Relaxed structures: I4/m Ti5Te4(100) on Fm-3m PbTe(110)

3 cells of Ti5Te4(100) on 4 of PbTe(110), with [001] along [1-1-1]; the film is strained by +4.7% and +0.5% in the plane and −2.7% along its normal. The learned potential PET-MAD placed the film on the substrate, for up to three pairs of terminations. DFT then relaxed up to 6 Å on each side of the interface, with the rest of the substrate held and the rest of the film rigid, and the same atoms of each slab alone.

The interface (40 Pb, 76 Te and 45 Ti atoms), relaxed in r2SCAN+rVV10:
161
Lattice="9.2034 6.5078 0 -9.2034 6.5078 0 0 0 51.84" pbc="T T F"
Te -6.905 6.439 6.575
Te -2.303 6.439 6.575
Te 2.298 6.439 6.575
Te 6.9 6.439 6.575
Pb -2.302 3.416 6.752
Pb 2.299 3.416 6.752
Pb -2.302 9.924 6.752
Pb 2.299 9.924 6.752
Pb -4.602 6.506 8.682
Pb 0 6.506 8.682
Pb 4.601 6.506 8.682
Pb 0 13.014 8.682
Te -0.003 3.228 8.805
Te -4.604 9.736 8.805
Te -0.003 9.736 8.805
Te 4.599 9.736 8.805
Pb -2.301 3.254 11.216
Pb 2.301 3.254 11.216
Te -6.902 6.508 11.216
Te -2.301 6.508 11.216
Te 2.301 6.508 11.216
Te 6.902 6.508 11.216
Pb -2.301 9.762 11.216
Pb 2.301 9.762 11.216
Pb 0 0 13.517
Te -4.602 3.254 13.517
Te 0 3.254 13.517
Te 4.602 3.254 13.517
Pb -4.602 6.508 13.517
Pb 0 6.508 13.517
Pb 4.602 6.508 13.517
Te 0 9.762 13.517
Pb -2.301 3.254 15.818
Pb 2.301 3.254 15.818
Te -6.902 6.508 15.818
Te -2.301 6.508 15.818
Te 2.301 6.508 15.818
Te 6.902 6.508 15.818
Pb -2.301 9.762 15.818
Pb 2.301 9.762 15.818
Pb 0 0 18.118
Te -4.602 3.254 18.118
Te 0 3.254 18.118
Te 4.602 3.254 18.118
Pb -4.602 6.508 18.118
Pb 0 6.508 18.118
Pb 4.602 6.508 18.118
Te 0 9.762 18.118
Pb -2.301 3.254 20.419
Pb 2.301 3.254 20.419
Te -6.902 6.508 20.419
Te -2.301 6.508 20.419
Te 2.301 6.508 20.419
Te 6.902 6.508 20.419
Pb -2.301 9.762 20.419
Pb 2.301 9.762 20.419
Pb 0 0 22.72
Te -4.602 3.254 22.72
Te 0 3.254 22.72
Te 4.602 3.254 22.72
Pb -4.602 6.508 22.72
Pb 0 6.508 22.72
Pb 4.602 6.508 22.72
Te 0 9.762 22.72
Te -2.301 6.554 24.933
Pb 2.483 3.281 25.012
Te -6.998 6.503 24.981
Te 2.434 6.46 25.02
Te 6.96 6.587 25.002
Pb 2.256 9.707 25.015
Pb -2.411 9.83 25.122
Pb -2.273 3.276 25.321
Pb -4.594 6.691 26.876
Te -0.083 10.002 27.047
Pb 9.128 6.469 27.074
Pb 0.33 6.623 27.332
Te -4.622 9.623 27.372
Te 4.74 9.04 27.582
Te -0.479 3.762 28.046
Pb 3.55 6.318 28.051
Te -4.062 5.493 29.79
Te -1.206 7.713 29.8
Te 1.908 9.916 29.8
Ti 4.519 9.382 30.327
Ti -1.397 4.974 30.353
Ti 1.487 7.318 30.562
Ti -6.193 5.229 31.537
Ti -3.244 7.394 31.605
Ti -0.136 9.53 31.575
Te -2.188 2.651 31.703
Te 0.961 4.845 31.786
Te 4.007 7.026 31.761
Ti -3.717 4.909 32.569
Ti -0.682 7.076 32.553
Ti 2.4 9.267 32.577
Te -5.468 7.32 33.15
Te -2.391 9.514 33.132
Te 0.703 11.674 33.11
Ti -1.108 4.422 33.707
Ti 1.995 6.61 33.774
Ti 5.039 8.786 33.756
Ti -6.02 4.854 34.402
Ti -2.951 7.069 34.388
Ti 0.117 9.229 34.407
Te 0.441 2.257 34.624
Te 3.515 4.426 34.633
Te 6.581 6.599 34.63
Te -0.329 6.594 35.336
Te -3.39 4.444 35.353
Te 2.735 8.775 35.369
Ti -6.157 8.348 35.596
Ti -3.089 10.517 35.596
Ti -0.021 12.686 35.596
Ti -1.855 2.251 36.198
Ti 1.213 4.42 36.198
Ti 4.281 6.589 36.198
Te -6.745 5.925 36.856
Te -3.677 8.095 36.856
Te -0.61 10.264 36.856
Ti 0.809 1.745 37.459
Ti 3.877 3.914 37.459
Ti 6.944 6.084 37.459
Te -0.842 4.072 38.061
Te 2.226 6.242 38.061
Te 5.294 8.411 38.061
Ti -5.724 7.741 38.719
Ti -2.656 9.91 38.719
Ti 0.412 12.08 38.719
Ti -1.429 1.652 39.319
Ti 1.639 3.822 39.319
Ti 4.707 5.991 39.319
Te -4.157 5.515 39.539
Te -1.089 7.684 39.539
Te 1.979 9.854 39.539
Te 1.172 1.233 40.281
Te 4.24 3.402 40.281
Te 7.308 5.571 40.281
Ti -1.524 5.048 40.547
Ti 1.544 7.218 40.547
Ti 4.612 9.387 40.547
Ti -6.483 5.551 41.118
Ti -3.416 7.721 41.118
Ti -0.348 9.89 41.118
Te -2.102 2.606 41.843
Te 0.965 4.775 41.843
Te 4.033 6.944 41.843
Ti -3.796 5.01 42.343
Ti -0.728 7.179 42.343
Ti 2.34 9.348 42.343
Te -5.443 7.33 43.058
Te -2.375 9.5 43.058
Te 0.693 11.669 43.058
Ti -1.287 4.706 43.49
Ti 1.781 6.875 43.49
Ti 4.849 9.044 43.49
Ti -5.944 4.785 44.084
Ti -2.876 6.954 44.084
Ti 0.192 9.123 44.084
Te -3.434 4.488 45.263
Te -0.366 6.658 45.263
Te 2.702 8.827 45.263

The strained slab of I4/m Ti5Te4(100) alone (36 Te and 45 Ti atoms), relaxed in r2SCAN+rVV10:
81
Lattice="9.2034 6.5078 0 -9.2034 6.5078 0 0 0 28.8" pbc="T T F"
Te -4.175 5.549 6.627
Te -1.107 7.718 6.627
Te 1.96 9.887 6.627
Ti -1.673 5.264 7.791
Ti 1.395 7.433 7.791
Ti 4.463 9.602 7.791
Ti -6.3 5.301 8.421
Ti -3.232 7.47 8.421
Ti -0.165 9.639 8.421
Te -2.167 2.711 8.8
Te 0.9 4.88 8.8
Te 3.968 7.05 8.8
Ti -3.8 5.017 9.519
Ti -0.732 7.186 9.519
Ti 2.336 9.355 9.519
Te -5.495 7.414 10.017
Te -2.427 9.583 10.017
Te 0.641 11.752 10.017
Ti -1.077 4.421 10.748
Ti 1.991 6.59 10.748
Ti 5.059 8.759 10.748
Ti -6.056 4.954 11.283
Ti -2.989 7.123 11.283
Ti 0.079 9.292 11.283
Te 0.447 2.264 11.586
Te 3.514 4.433 11.586
Te 6.582 6.603 11.586
Te -3.416 4.474 12.279
Te -0.348 6.644 12.279
Te 2.72 8.813 12.279
Ti -6.161 8.362 12.535
Ti -3.094 10.531 12.535
Ti -0.026 12.701 12.535
Ti -1.859 2.265 13.137
Ti 1.208 4.434 13.137
Ti 4.276 6.604 13.137
Te -6.75 5.94 13.795
Te -3.682 8.109 13.795
Te -0.614 10.278 13.795
Ti 0.804 1.76 14.398
Ti 3.872 3.929 14.398
Ti 6.94 6.098 14.398
Te -0.846 4.087 15
Te 2.222 6.256 15
Te 5.289 8.425 15
Ti -5.729 7.756 15.658
Ti -2.661 9.925 15.658
Ti 0.407 12.094 15.658
Ti -1.434 1.667 16.258
Ti 1.634 3.836 16.258
Ti 4.702 6.005 16.258
Te -4.162 5.53 16.478
Te -1.094 7.699 16.478
Te 1.974 9.868 16.478
Te 1.167 1.247 17.22
Te 4.235 3.416 17.22
Te 7.303 5.585 17.22
Ti -1.529 5.063 17.486
Ti 1.539 7.232 17.486
Ti 4.607 9.401 17.486
Ti -6.488 5.566 18.057
Ti -3.42 7.735 18.057
Ti -0.353 9.904 18.057
Te -2.107 2.62 18.782
Te 0.961 4.79 18.782
Te 4.028 6.959 18.782
Ti -3.8 5.024 19.282
Ti -0.733 7.194 19.282
Ti 2.335 9.363 19.282
Te -5.448 7.345 19.997
Te -2.38 9.514 19.997
Te 0.688 11.683 19.997
Ti -1.292 4.72 20.429
Ti 1.776 6.889 20.429
Ti 4.844 9.059 20.429
Ti -5.949 4.799 21.023
Ti -2.881 6.969 21.023
Ti 0.187 9.138 21.023
Te -3.438 4.503 22.202
Te -0.371 6.672 22.202
Te 2.697 8.841 22.202
